Relaxed structures from a DFT study of O at the Σ17 (530)[001] symmetric tilt grain boundary in bcc Mo

They can include metastable forms and reference structures, such as a clean host or a free molecule. Learned potentials proposed many of the starting structures, and made any amorphous part.

A periodic cell (Mo144O), relaxed in r2SCAN with the first 24 atoms held:
145
Lattice="9.4523 0 0 4.7262 9.186 0 0 0 26.3686" pbc="T T T"
Mo 3.284 4.9 0.523
Mo 6.435 4.9 0.523
Mo 9.585 4.9 0.523
Mo 4.811 7.105 0.649
Mo 7.962 7.105 0.649
Mo 11.112 7.105 0.649
Mo 2.116 0.154 1.606
Mo 5.267 0.154 1.606
Mo 8.418 0.154 1.606
Mo 3.649 2.293 1.946
Mo 6.8 2.293 1.946
Mo 9.951 2.293 1.946
Mo 6.012 6.886 24.422
Mo 9.163 6.886 24.422
Mo 12.314 6.886 24.422
Mo 4.479 4.747 24.763
Mo 7.63 4.747 24.763
Mo 10.781 4.747 24.763
Mo 2.448 2.512 25.72
Mo 5.598 2.512 25.72
Mo 8.749 2.512 25.72
Mo 0.921 0.307 25.845
Mo 4.072 0.307 25.845
Mo 7.223 0.307 25.845
Mo 5.049 4.433 2.576
Mo 8.199 4.431 2.573
Mo 11.351 4.435 2.577
Mo 3.486 6.628 3.035
Mo 6.636 6.626 3.037
Mo 9.787 6.629 3.034
Mo 5.147 8.741 3.638
Mo 8.298 8.743 3.639
Mo 11.449 8.742 3.638
Mo 1.993 1.752 4.163
Mo 5.141 1.754 4.172
Mo 8.291 1.756 4.172
Mo 3.542 3.898 4.692
Mo 6.691 3.898 4.693
Mo 9.841 3.897 4.688
Mo 5.114 6.057 5.223
Mo 8.26 6.057 5.219
Mo 11.414 6.06 5.225
Mo 6.705 8.208 5.779
Mo 9.852 8.207 5.782
Mo 13.003 8.207 5.781
Mo 3.552 1.18 6.309
Mo 6.701 1.183 6.311
Mo 9.853 1.181 6.303
Mo 1.965 3.321 6.828
Mo 5.115 3.339 6.86
Mo 8.265 3.341 6.857
Mo 3.548 5.51 7.389
Mo 6.696 5.51 7.386
Mo 9.834 5.505 7.37
Mo 5.145 7.66 7.928
Mo 8.287 7.658 7.939
Mo 11.437 7.66 7.936
Mo 1.982 0.632 8.482
Mo 5.127 0.627 8.482
Mo 8.282 0.63 8.478
Mo 3.526 2.768 9.007
Mo 6.67 2.78 9.002
Mo 9.82 2.762 8.985
Mo 11.365 4.889 9.406
Mo 5.092 4.972 9.513
Mo 8.233 4.973 9.523
Mo 6.787 7.092 10.169
Mo 9.905 7.09 10.164
Mo 13.126 7.152 10.165
Mo 0.485 0.096 10.594
Mo 3.641 0.088 10.6
Mo 6.78 0.164 10.582
O 11.612 6.14 11.063
Mo 1.854 2.261 11.265
Mo 4.995 2.271 11.263
Mo 8.16 2.28 11.257
Mo 9.607 4.327 11.592
Mo 3.336 4.404 11.571
Mo 6.509 4.4 11.577
Mo 5.565 6.66 12.627
Mo 8.668 6.702 12.649
Mo 10.18 8.846 12.663
Mo 6.999 8.874 12.674
Mo 13.282 8.885 12.686
Mo 11.982 6.6 13.083
Mo 4.551 4.318 13.703
Mo 7.702 4.32 13.723
Mo 10.828 4.29 13.744
Mo 3.036 2.123 13.842
Mo 6.161 2.115 13.919
Mo 9.302 2.112 13.918
Mo 5.78 9.094 14.8
Mo 8.942 9.097 14.788
Mo 12.085 9.131 14.829
Mo 4.255 6.95 15.205
Mo 7.401 6.943 15.155
Mo 10.539 6.956 15.203
Mo 2.812 4.793 15.776
Mo 5.958 4.796 15.77
Mo 9.104 4.795 15.785
Mo 4.38 2.61 16.246
Mo 10.686 2.6 16.25
Mo 7.531 2.61 16.26
Mo 2.737 0.474 16.834
Mo 5.879 0.473 16.854
Mo 9.037 0.476 16.854
Mo 5.89 7.461 17.38
Mo 9.03 7.464 17.391
Mo 12.188 7.464 17.39
Mo 4.337 5.31 17.904
Mo 7.482 5.309 17.904
Mo 10.635 5.311 17.904
Mo 2.763 3.145 18.435
Mo 5.911 3.147 18.434
Mo 9.064 3.148 18.438
Mo 1.179 0.989 18.99
Mo 4.325 0.993 18.992
Mo 7.478 0.99 18.996
Mo 4.331 8.008 19.52
Mo 7.477 8.007 19.51
Mo 10.626 8.008 19.522
Mo 5.909 5.84 20.067
Mo 9.06 5.84 20.073
Mo 12.212 5.842 20.068
Mo 4.333 3.674 20.592
Mo 7.484 3.674 20.594
Mo 10.635 3.673 20.591
Mo 2.749 1.514 21.145
Mo 5.899 1.517 21.147
Mo 9.051 1.516 21.146
Mo 5.9 8.538 21.68
Mo 9.052 8.539 21.681
Mo 12.202 8.537 21.683
Mo 4.359 6.386 22.204
Mo 7.511 6.39 22.202
Mo 10.661 6.386 22.205
Mo 2.787 4.183 22.727
Mo 5.938 4.183 22.728
Mo 9.088 4.182 22.73
Mo 1.12 2.06 23.337
Mo 4.27 2.059 23.337
Mo 7.421 2.059 23.338
Mo 7.412 9.046 23.794
Mo 10.563 9.047 23.793
Mo 13.714 9.047 23.792

A periodic cell (Mo144O), relaxed in r2SCAN with the first 24 atoms held:
145
Lattice="9.4523 0 0 4.7262 9.186 0 0 0 26.3686" pbc="T T T"
Mo 3.284 4.9 0.523
Mo 6.435 4.9 0.523
Mo 9.585 4.9 0.523
Mo 4.811 7.105 0.649
Mo 7.962 7.105 0.649
Mo 11.112 7.105 0.649
Mo 2.116 0.154 1.606
Mo 5.267 0.154 1.606
Mo 8.418 0.154 1.606
Mo 3.649 2.293 1.946
Mo 6.8 2.293 1.946
Mo 9.951 2.293 1.946
Mo 6.012 6.886 24.422
Mo 9.163 6.886 24.422
Mo 12.314 6.886 24.422
Mo 4.479 4.747 24.763
Mo 7.63 4.747 24.763
Mo 10.781 4.747 24.763
Mo 2.448 2.512 25.72
Mo 5.598 2.512 25.72
Mo 8.749 2.512 25.72
Mo 0.921 0.307 25.845
Mo 4.072 0.307 25.845
Mo 7.223 0.307 25.845
Mo 5.043 4.447 2.573
Mo 8.193 4.444 2.572
Mo 11.344 4.446 2.573
Mo 3.475 6.643 3.03
Mo 6.623 6.642 3.033
Mo 9.775 6.642 3.033
Mo 5.139 8.762 3.639
Mo 8.291 8.763 3.64
Mo 11.442 8.761 3.637
Mo 1.984 1.777 4.166
Mo 5.136 1.78 4.166
Mo 8.286 1.779 4.168
Mo 3.531 3.924 4.686
Mo 6.681 3.925 4.689
Mo 9.831 3.922 4.688
Mo 5.104 6.085 5.221
Mo 8.252 6.083 5.218
Mo 11.404 6.086 5.22
Mo 6.688 8.239 5.778
Mo 9.837 8.242 5.774
Mo 12.99 8.243 5.774
Mo 3.536 1.225 6.304
Mo 6.687 1.222 6.301
Mo 9.839 1.221 6.305
Mo 1.95 3.378 6.848
Mo 5.1 3.383 6.855
Mo 8.251 3.382 6.859
Mo 3.522 5.542 7.371
Mo 6.675 5.545 7.378
Mo 9.822 5.543 7.367
Mo 5.111 7.702 7.931
Mo 8.255 7.705 7.926
Mo 11.408 7.703 7.924
Mo 1.951 0.68 8.469
Mo 5.1 0.686 8.464
Mo 8.255 0.68 8.468
Mo 3.505 2.829 8.998
Mo 6.658 2.826 8.999
Mo 9.808 2.829 8.998
Mo 5.075 5.013 9.526
Mo 8.227 5.015 9.531
Mo 11.375 5.001 9.496
Mo 6.721 7.142 10.114
Mo 9.856 7.15 10.069
Mo 13.031 7.148 10.085
Mo 0.438 0.169 10.6
Mo 3.579 0.16 10.587
Mo 6.743 0.162 10.57
Mo 1.854 2.306 11.234
Mo 4.999 2.314 11.224
Mo 8.154 2.283 11.249
Mo 6.542 4.441 11.591
Mo 9.683 4.445 11.586
Mo 3.373 4.461 11.594
Mo 11.473 6.593 12.171
Mo 5.372 6.647 12.378
Mo 8.468 6.683 12.47
Mo 10.008 8.93 12.591
Mo 13.179 8.85 12.622
Mo 6.897 8.866 12.653
Mo 4.635 4.258 13.717
Mo 7.787 4.26 13.718
Mo 10.932 4.256 13.723
Mo 3.082 2.059 13.823
Mo 9.375 2.064 13.818
Mo 6.212 2.088 13.858
O 12.268 7.322 13.909
Mo 5.789 9.012 14.821
Mo 8.932 9.005 14.788
Mo 12.094 9.155 14.887
Mo 7.41 6.859 15.12
Mo 10.578 6.856 15.114
Mo 4.311 6.822 15.208
Mo 2.864 4.658 15.809
Mo 6.005 4.718 15.794
Mo 9.163 4.722 15.778
Mo 4.411 2.523 16.249
Mo 10.713 2.523 16.241
Mo 7.569 2.559 16.268
Mo 2.748 0.407 16.84
Mo 5.881 0.411 16.858
Mo 9.048 0.42 16.861
Mo 5.916 7.401 17.394
Mo 9.054 7.391 17.372
Mo 12.207 7.399 17.375
Mo 4.364 5.253 17.913
Mo 7.512 5.26 17.9
Mo 10.659 5.26 17.894
Mo 2.783 3.087 18.446
Mo 5.934 3.093 18.443
Mo 9.089 3.098 18.442
Mo 1.2 0.945 18.994
Mo 4.343 0.939 18.995
Mo 7.499 0.94 18.994
Mo 4.348 7.964 19.518
Mo 7.496 7.965 19.511
Mo 10.643 7.961 19.514
Mo 5.928 5.802 20.074
Mo 9.077 5.804 20.069
Mo 12.228 5.805 20.066
Mo 4.346 3.637 20.597
Mo 7.497 3.638 20.592
Mo 10.65 3.641 20.593
Mo 2.761 1.483 21.145
Mo 5.909 1.485 21.146
Mo 9.062 1.486 21.149
Mo 5.912 8.511 21.68
Mo 9.063 8.509 21.678
Mo 12.213 8.51 21.682
Mo 4.365 6.364 22.201
Mo 7.516 6.364 22.199
Mo 10.667 6.364 22.201
Mo 2.793 4.162 22.73
Mo 5.945 4.161 22.734
Mo 9.095 4.163 22.733
Mo 1.127 2.045 23.341
Mo 4.28 2.043 23.34
Mo 7.431 2.044 23.339
Mo 7.418 9.033 23.792
Mo 10.569 9.033 23.791
Mo 13.719 9.033 23.793

A periodic cell (Mo144O), relaxed in r2SCAN with the first 24 atoms held:
145
Lattice="9.4523 0 0 4.7262 9.186 0 0 0 26.3686" pbc="T T T"
Mo 3.284 4.9 0.523
Mo 6.435 4.9 0.523
Mo 9.585 4.9 0.523
Mo 4.811 7.105 0.649
Mo 7.962 7.105 0.649
Mo 11.112 7.105 0.649
Mo 2.116 0.154 1.606
Mo 5.267 0.154 1.606
Mo 8.418 0.154 1.606
Mo 3.649 2.293 1.946
Mo 6.8 2.293 1.946
Mo 9.951 2.293 1.946
Mo 6.012 6.886 24.422
Mo 9.163 6.886 24.422
Mo 12.314 6.886 24.422
Mo 4.479 4.747 24.763
Mo 7.63 4.747 24.763
Mo 10.781 4.747 24.763
Mo 2.448 2.512 25.72
Mo 5.598 2.512 25.72
Mo 8.749 2.512 25.72
Mo 0.921 0.307 25.845
Mo 4.072 0.307 25.845
Mo 7.223 0.307 25.845
Mo 5.043 4.456 2.578
Mo 8.194 4.457 2.576
Mo 11.346 4.456 2.578
Mo 3.477 6.654 3.037
Mo 6.627 6.655 3.038
Mo 9.778 6.654 3.036
Mo 5.145 8.778 3.645
Mo 8.295 8.779 3.645
Mo 11.447 8.778 3.643
Mo 1.99 1.795 4.172
Mo 5.141 1.796 4.172
Mo 8.291 1.797 4.17
Mo 3.537 3.946 4.695
Mo 6.687 3.944 4.692
Mo 9.84 3.946 4.694
Mo 5.11 6.107 5.227
Mo 8.259 6.108 5.225
Mo 11.412 6.109 5.228
Mo 6.696 8.268 5.784
Mo 9.846 8.266 5.783
Mo 12.996 8.267 5.781
Mo 6.695 1.25 6.307
Mo 3.544 1.255 6.311
Mo 9.848 1.251 6.308
Mo 1.961 3.417 6.863
Mo 5.109 3.415 6.867
Mo 8.261 3.416 6.86
Mo 3.536 5.579 7.389
Mo 6.687 5.58 7.381
Mo 9.841 5.579 7.384
Mo 5.123 7.736 7.934
Mo 8.272 7.74 7.934
Mo 11.423 7.734 7.94
Mo 1.97 0.724 8.477
Mo 5.118 0.718 8.471
Mo 8.267 0.72 8.469
Mo 3.521 2.88 9.021
Mo 6.671 2.873 8.999
Mo 9.827 2.873 8.997
Mo 5.085 5.06 9.548
Mo 8.244 5.064 9.527
Mo 11.404 5.06 9.554
Mo 6.738 7.197 10.113
Mo 9.885 7.192 10.108
Mo 13.043 7.191 10.113
Mo 0.444 0.224 10.582
Mo 3.597 0.208 10.592
Mo 6.742 0.215 10.581
Mo 5.035 2.347 11.218
Mo 8.174 2.345 11.216
Mo 1.882 2.362 11.25
Mo 6.578 4.512 11.593
Mo 9.7 4.498 11.574
Mo 3.409 4.473 11.653
Mo 5.362 6.785 12.346
Mo 11.587 6.774 12.373
Mo 8.518 6.722 12.475
Mo 6.912 8.899 12.645
Mo 10.052 8.909 12.637
Mo 13.211 8.901 12.633
Mo 9.432 2.031 13.675
Mo 4.885 4.196 13.674
Mo 7.815 4.276 13.714
O 3.149 5.416 13.704
Mo 3.106 2.05 13.799
Mo 10.794 4.265 13.771
Mo 6.264 2.021 13.885
Mo 5.741 8.976 14.793
Mo 8.883 9 14.788
Mo 12.035 8.979 14.798
Mo 4.196 6.838 15.074
Mo 7.324 6.843 15.086
Mo 10.466 6.874 15.165
Mo 2.853 4.622 15.786
Mo 6.021 4.663 15.84
Mo 9.133 4.681 15.808
Mo 4.401 2.499 16.228
Mo 7.561 2.488 16.243
Mo 10.696 2.49 16.223
Mo 2.72 0.379 16.834
Mo 5.871 0.383 16.848
Mo 9.025 0.368 16.835
Mo 12.183 7.351 17.344
Mo 5.882 7.36 17.351
Mo 9.031 7.37 17.352
Mo 4.343 5.226 17.889
Mo 7.502 5.231 17.911
Mo 10.655 5.223 17.891
Mo 2.768 3.06 18.431
Mo 5.918 3.055 18.448
Mo 9.074 3.055 18.438
Mo 1.181 0.906 18.975
Mo 4.331 0.907 18.978
Mo 7.485 0.905 18.979
Mo 4.329 7.931 19.498
Mo 7.48 7.937 19.506
Mo 10.632 7.933 19.504
Mo 5.913 5.779 20.06
Mo 9.064 5.781 20.064
Mo 12.216 5.779 20.056
Mo 4.337 3.614 20.588
Mo 7.49 3.613 20.589
Mo 10.64 3.614 20.582
Mo 2.753 1.465 21.138
Mo 5.903 1.462 21.14
Mo 9.055 1.461 21.139
Mo 5.905 8.49 21.67
Mo 9.056 8.492 21.673
Mo 12.207 8.49 21.673
Mo 4.358 6.35 22.195
Mo 7.51 6.348 22.197
Mo 10.661 6.347 22.195
Mo 5.939 4.15 22.729
Mo 9.091 4.148 22.731
Mo 2.789 4.15 22.728
Mo 1.126 2.033 23.331
Mo 4.276 2.033 23.333
Mo 7.427 2.033 23.334
Mo 7.417 9.025 23.79
Mo 10.567 9.025 23.79
Mo 13.717 9.026 23.789

A periodic cell (Mo144O), relaxed in r2SCAN with the first 24 atoms held:
145
Lattice="9.4523 0 0 4.7262 9.186 0 0 0 26.3686" pbc="T T T"
Mo 3.284 4.9 0.523
Mo 6.435 4.9 0.523
Mo 9.585 4.9 0.523
Mo 4.811 7.105 0.649
Mo 7.962 7.105 0.649
Mo 11.112 7.105 0.649
Mo 2.116 0.154 1.606
Mo 5.267 0.154 1.606
Mo 8.418 0.154 1.606
Mo 3.649 2.293 1.946
Mo 6.8 2.293 1.946
Mo 9.951 2.293 1.946
Mo 6.012 6.886 24.422
Mo 9.163 6.886 24.422
Mo 12.314 6.886 24.422
Mo 4.479 4.747 24.763
Mo 7.63 4.747 24.763
Mo 10.781 4.747 24.763
Mo 2.448 2.512 25.72
Mo 5.598 2.512 25.72
Mo 8.749 2.512 25.72
Mo 0.921 0.307 25.845
Mo 4.072 0.307 25.845
Mo 7.223 0.307 25.845
Mo 5.046 4.451 2.574
Mo 8.197 4.452 2.575
Mo 11.348 4.451 2.576
Mo 3.477 6.649 3.032
Mo 6.628 6.65 3.034
Mo 9.78 6.649 3.033
Mo 5.146 8.772 3.642
Mo 8.297 8.771 3.64
Mo 11.448 8.771 3.64
Mo 1.993 1.787 4.169
Mo 5.143 1.789 4.168
Mo 8.295 1.789 4.168
Mo 3.54 3.937 4.69
Mo 6.691 3.936 4.689
Mo 9.842 3.937 4.69
Mo 5.114 6.097 5.219
Mo 8.265 6.098 5.223
Mo 11.416 6.099 5.222
Mo 6.699 8.257 5.782
Mo 9.849 8.256 5.777
Mo 13.001 8.257 5.776
Mo 3.549 1.24 6.304
Mo 6.701 1.24 6.304
Mo 9.852 1.242 6.305
Mo 1.964 3.401 6.857
Mo 5.116 3.401 6.858
Mo 8.266 3.401 6.859
Mo 3.543 5.568 7.378
Mo 6.693 5.563 7.378
Mo 9.843 5.564 7.378
Mo 5.13 7.726 7.924
Mo 8.276 7.723 7.932
Mo 11.429 7.724 7.929
Mo 1.972 0.707 8.472
Mo 5.123 0.702 8.468
Mo 8.275 0.705 8.469
Mo 3.526 2.854 8.999
Mo 6.679 2.856 8.998
Mo 9.829 2.857 9.007
Mo 5.11 5.044 9.522
Mo 8.252 5.043 9.533
Mo 11.405 5.038 9.525
Mo 6.737 7.177 10.102
Mo 9.893 7.175 10.086
Mo 13.045 7.182 10.096
Mo 0.449 0.192 10.588
Mo 3.606 0.189 10.588
Mo 6.756 0.202 10.576
Mo 1.876 2.325 11.239
Mo 5.04 2.317 11.21
Mo 8.178 2.326 11.234
Mo 3.454 4.485 11.563
Mo 6.576 4.492 11.592
Mo 9.711 4.491 11.597
Mo 11.584 6.717 12.267
Mo 5.322 6.712 12.396
Mo 8.448 6.723 12.416
Mo 6.919 8.874 12.64
Mo 10.074 8.882 12.635
Mo 13.229 8.871 12.66
Mo 4.725 4.172 13.681
Mo 11.02 4.191 13.671
Mo 7.835 4.279 13.714
Mo 3.069 2.06 13.781
Mo 6.212 2.086 13.815
Mo 9.349 2.08 13.843
O 11.966 5.998 14.225
Mo 5.737 9.005 14.786
Mo 8.889 9.005 14.791
Mo 12.048 9.081 14.807
Mo 7.33 6.846 15.081
Mo 4.253 6.856 15.129
Mo 10.393 6.89 15.106
Mo 2.862 4.641 15.846
Mo 5.995 4.69 15.792
Mo 9.129 4.686 15.824
Mo 7.545 2.51 16.243
Mo 10.691 2.503 16.232
Mo 4.391 2.505 16.256
Mo 2.716 0.39 16.834
Mo 5.866 0.385 16.842
Mo 9.025 0.387 16.841
Mo 5.884 7.381 17.367
Mo 9.02 7.382 17.378
Mo 12.181 7.385 17.363
Mo 4.352 5.239 17.907
Mo 7.487 5.24 17.9
Mo 10.645 5.24 17.891
Mo 5.917 3.07 18.44
Mo 9.07 3.067 18.444
Mo 2.766 3.064 18.451
Mo 1.181 0.918 18.982
Mo 4.329 0.919 18.987
Mo 7.48 0.918 18.98
Mo 4.329 7.946 19.507
Mo 7.473 7.946 19.513
Mo 10.629 7.944 19.51
Mo 5.913 5.787 20.069
Mo 9.063 5.786 20.068
Mo 12.216 5.789 20.062
Mo 4.335 3.621 20.593
Mo 7.486 3.622 20.59
Mo 10.638 3.624 20.588
Mo 2.75 1.47 21.146
Mo 5.902 1.471 21.142
Mo 9.053 1.47 21.143
Mo 5.904 8.498 21.675
Mo 9.055 8.497 21.676
Mo 12.206 8.498 21.676
Mo 4.357 6.354 22.197
Mo 7.508 6.353 22.198
Mo 10.659 6.353 22.198
Mo 2.788 4.155 22.731
Mo 5.939 4.154 22.733
Mo 9.089 4.154 22.732
Mo 1.124 2.039 23.335
Mo 4.275 2.037 23.337
Mo 7.426 2.038 23.337
Mo 7.416 9.027 23.793
Mo 10.567 9.028 23.791
Mo 13.716 9.029 23.791

A periodic cell (Mo144O), relaxed in r2SCAN with the first 24 atoms held:
145
Lattice="9.4523 0 0 4.7262 9.186 0 0 0 26.3686" pbc="T T T"
Mo 3.284 4.9 0.523
Mo 6.435 4.9 0.523
Mo 9.585 4.9 0.523
Mo 4.811 7.105 0.649
Mo 7.962 7.105 0.649
Mo 11.112 7.105 0.649
Mo 2.116 0.154 1.606
Mo 5.267 0.154 1.606
Mo 8.418 0.154 1.606
Mo 3.649 2.293 1.946
Mo 6.8 2.293 1.946
Mo 9.951 2.293 1.946
Mo 6.012 6.886 24.422
Mo 9.163 6.886 24.422
Mo 12.314 6.886 24.422
Mo 4.479 4.747 24.763
Mo 7.63 4.747 24.763
Mo 10.781 4.747 24.763
Mo 2.448 2.512 25.72
Mo 5.598 2.512 25.72
Mo 8.749 2.512 25.72
Mo 0.921 0.307 25.845
Mo 4.072 0.307 25.845
Mo 7.223 0.307 25.845
Mo 5.044 4.464 2.573
Mo 8.195 4.463 2.572
Mo 11.345 4.463 2.573
Mo 3.474 6.663 3.029
Mo 6.627 6.662 3.029
Mo 9.777 6.664 3.03
Mo 5.145 8.79 3.642
Mo 8.297 8.79 3.64
Mo 11.447 8.791 3.641
Mo 1.991 1.811 4.163
Mo 5.143 1.81 4.163
Mo 8.293 1.811 4.163
Mo 3.538 3.962 4.687
Mo 6.688 3.962 4.688
Mo 9.839 3.962 4.684
Mo 5.113 6.128 5.217
Mo 8.263 6.127 5.214
Mo 11.416 6.128 5.213
Mo 6.698 8.287 5.77
Mo 9.849 8.291 5.772
Mo 13.001 8.291 5.774
Mo 3.549 1.279 6.299
Mo 6.699 1.278 6.301
Mo 9.849 1.277 6.301
Mo 5.116 3.444 6.849
Mo 1.966 3.441 6.85
Mo 8.265 3.441 6.855
Mo 3.544 5.604 7.368
Mo 6.685 5.606 7.37
Mo 9.842 5.607 7.361
Mo 5.125 7.765 7.921
Mo 8.274 7.772 7.92
Mo 11.43 7.774 7.917
Mo 1.971 0.744 8.445
Mo 5.122 0.761 8.459
Mo 8.274 0.756 8.464
Mo 3.523 2.901 9.008
Mo 6.675 2.901 9.002
Mo 9.829 2.909 9.004
Mo 5.099 5.086 9.532
Mo 8.244 5.101 9.511
Mo 11.413 5.11 9.507
Mo 6.741 7.229 10.085
Mo 13.047 7.226 10.086
Mo 9.896 7.266 10.057
Mo 0.459 0.221 10.57
Mo 3.597 0.247 10.584
Mo 6.759 0.241 10.587
Mo 1.959 2.358 11.14
Mo 5.053 2.371 11.237
Mo 8.201 2.358 11.204
Mo 9.751 4.724 11.499
Mo 3.427 4.552 11.61
Mo 6.56 4.551 11.602
Mo 5.309 6.743 12.41
Mo 8.419 6.803 12.362
Mo 11.606 6.766 12.367
Mo 6.901 8.943 12.64
Mo 10.059 8.913 12.638
Mo 13.214 8.904 12.637
O 9.408 3.173 12.782
Mo 4.699 4.24 13.71
Mo 11.045 4.219 13.675
Mo 7.857 4.285 13.695
Mo 3.111 2.04 13.826
Mo 6.175 2.038 13.839
Mo 9.185 1.83 14.228
Mo 5.733 8.896 14.824
Mo 8.883 8.931 14.794
Mo 12.015 8.916 14.796
Mo 4.18 6.78 15.081
Mo 7.365 6.78 15.088
Mo 10.497 6.76 15.052
Mo 2.848 4.626 15.821
Mo 5.992 4.637 15.814
Mo 9.134 4.646 15.852
Mo 4.396 2.46 16.233
Mo 7.53 2.459 16.271
Mo 10.704 2.463 16.27
Mo 2.72 0.333 16.843
Mo 5.867 0.328 16.836
Mo 9.012 0.303 16.891
Mo 5.875 7.319 17.369
Mo 9.031 7.324 17.359
Mo 12.178 7.318 17.361
Mo 4.342 5.194 17.908
Mo 7.489 5.194 17.909
Mo 10.645 5.196 17.907
Mo 2.768 3.023 18.452
Mo 5.914 3.024 18.45
Mo 9.068 3.018 18.455
Mo 1.179 0.874 18.99
Mo 4.33 0.876 18.982
Mo 7.473 0.873 18.995
Mo 4.328 7.9 19.525
Mo 7.479 7.905 19.508
Mo 10.629 7.907 19.506
Mo 5.912 5.753 20.068
Mo 9.064 5.753 20.067
Mo 12.214 5.752 20.069
Mo 4.337 3.587 20.593
Mo 7.485 3.591 20.597
Mo 10.638 3.59 20.598
Mo 2.752 1.439 21.147
Mo 9.052 1.44 21.149
Mo 5.901 1.438 21.15
Mo 5.905 8.472 21.68
Mo 9.055 8.472 21.677
Mo 12.204 8.471 21.681
Mo 4.356 6.33 22.2
Mo 7.509 6.334 22.197
Mo 10.658 6.333 22.198
Mo 2.786 4.134 22.737
Mo 5.939 4.135 22.736
Mo 9.089 4.135 22.736
Mo 1.124 2.023 23.341
Mo 4.274 2.022 23.337
Mo 7.426 2.023 23.341
Mo 7.417 9.014 23.794
Mo 10.567 9.014 23.796
Mo 13.719 9.014 23.794

A periodic cell (Mo144O), relaxed in r2SCAN with the first 24 atoms held:
145
Lattice="9.4523 0 0 4.7262 9.186 0 0 0 26.3686" pbc="T T T"
Mo 3.284 4.9 0.523
Mo 6.435 4.9 0.523
Mo 9.585 4.9 0.523
Mo 4.811 7.105 0.649
Mo 7.962 7.105 0.649
Mo 11.112 7.105 0.649
Mo 2.116 0.154 1.606
Mo 5.267 0.154 1.606
Mo 8.418 0.154 1.606
Mo 3.649 2.293 1.946
Mo 6.8 2.293 1.946
Mo 9.951 2.293 1.946
Mo 6.012 6.886 24.422
Mo 9.163 6.886 24.422
Mo 12.314 6.886 24.422
Mo 4.479 4.747 24.763
Mo 7.63 4.747 24.763
Mo 10.781 4.747 24.763
Mo 2.448 2.512 25.72
Mo 5.598 2.512 25.72
Mo 8.749 2.512 25.72
Mo 0.921 0.307 25.845
Mo 4.072 0.307 25.845
Mo 7.223 0.307 25.845
Mo 5.047 4.433 2.575
Mo 8.198 4.434 2.577
Mo 11.349 4.434 2.577
Mo 3.484 6.627 3.036
Mo 6.634 6.627 3.034
Mo 9.785 6.627 3.035
Mo 5.146 8.743 3.638
Mo 8.297 8.741 3.637
Mo 11.447 8.741 3.637
Mo 1.991 1.757 4.172
Mo 5.142 1.756 4.173
Mo 8.292 1.755 4.171
Mo 3.542 3.897 4.694
Mo 6.693 3.898 4.695
Mo 9.843 3.898 4.694
Mo 5.113 6.052 5.221
Mo 8.263 6.055 5.227
Mo 11.413 6.054 5.227
Mo 6.7 8.204 5.778
Mo 9.85 8.203 5.78
Mo 13 8.204 5.78
Mo 3.55 1.183 6.305
Mo 6.699 1.184 6.304
Mo 9.85 1.187 6.306
Mo 1.963 3.341 6.866
Mo 5.115 3.342 6.864
Mo 8.264 3.343 6.862
Mo 3.541 5.495 7.386
Mo 6.693 5.499 7.387
Mo 9.844 5.497 7.39
Mo 5.128 7.64 7.915
Mo 8.282 7.646 7.93
Mo 11.431 7.646 7.93
Mo 1.979 0.629 8.462
Mo 5.131 0.631 8.466
Mo 8.27 0.632 8.46
Mo 3.518 2.766 9.008
Mo 6.679 2.773 9.009
Mo 9.825 2.767 9.018
Mo 5.085 4.962 9.536
Mo 8.247 4.965 9.538
Mo 11.389 4.966 9.537
Mo 6.762 7.073 10.123
Mo 9.92 7.082 10.133
Mo 13.057 7.075 10.115
Mo 0.444 0.053 10.509
Mo 3.643 0.077 10.548
Mo 6.772 0.091 10.565
Mo 1.831 2.223 11.233
Mo 8.136 2.237 11.253
Mo 5.001 2.254 11.261
Mo 3.371 4.383 11.584
Mo 6.532 4.393 11.576
Mo 9.681 4.374 11.603
Mo 5.479 6.663 12.529
Mo 11.771 6.695 12.523
Mo 8.652 6.64 12.573
Mo 7.023 8.753 12.592
Mo 13.295 8.823 12.617
Mo 10.143 8.874 12.649
O 1.485 1.401 13.183
Mo 4.575 4.338 13.721
Mo 7.712 4.326 13.727
Mo 10.863 4.417 13.754
Mo 6.172 2.106 13.881
Mo 3.185 2.173 13.936
Mo 9.168 2.175 14.044
Mo 5.752 9.09 14.757
Mo 8.944 9.071 14.797
Mo 12.079 9.088 14.761
Mo 7.397 6.935 15.15
Mo 10.546 6.929 15.146
Mo 4.248 6.951 15.151
Mo 2.819 4.79 15.799
Mo 5.969 4.801 15.784
Mo 9.106 4.805 15.793
Mo 4.395 2.599 16.265
Mo 7.515 2.601 16.282
Mo 10.681 2.622 16.283
Mo 2.729 0.471 16.825
Mo 5.894 0.463 16.837
Mo 9.032 0.47 16.835
Mo 5.886 7.471 17.358
Mo 9.035 7.462 17.375
Mo 12.191 7.465 17.367
Mo 4.343 5.313 17.904
Mo 7.487 5.313 17.905
Mo 10.64 5.317 17.905
Mo 2.765 3.14 18.447
Mo 5.924 3.144 18.446
Mo 9.068 3.146 18.439
Mo 1.178 0.984 18.985
Mo 4.329 0.984 18.987
Mo 7.481 0.98 18.995
Mo 4.33 8.005 19.511
Mo 7.477 8.008 19.509
Mo 10.632 8.007 19.51
Mo 5.914 5.849 20.064
Mo 9.062 5.843 20.066
Mo 12.214 5.846 20.064
Mo 4.335 3.673 20.59
Mo 7.484 3.674 20.592
Mo 10.636 3.673 20.593
Mo 2.752 1.512 21.147
Mo 5.902 1.512 21.148
Mo 9.053 1.515 21.141
Mo 5.903 8.537 21.678
Mo 9.054 8.538 21.677
Mo 12.205 8.536 21.68
Mo 4.36 6.387 22.202
Mo 7.511 6.388 22.201
Mo 10.662 6.388 22.201
Mo 2.789 4.184 22.726
Mo 5.939 4.184 22.727
Mo 9.092 4.183 22.728
Mo 1.121 2.059 23.337
Mo 4.27 2.058 23.335
Mo 7.421 2.058 23.337
Mo 7.414 9.046 23.791
Mo 10.564 9.046 23.793
Mo 13.715 9.048 23.79
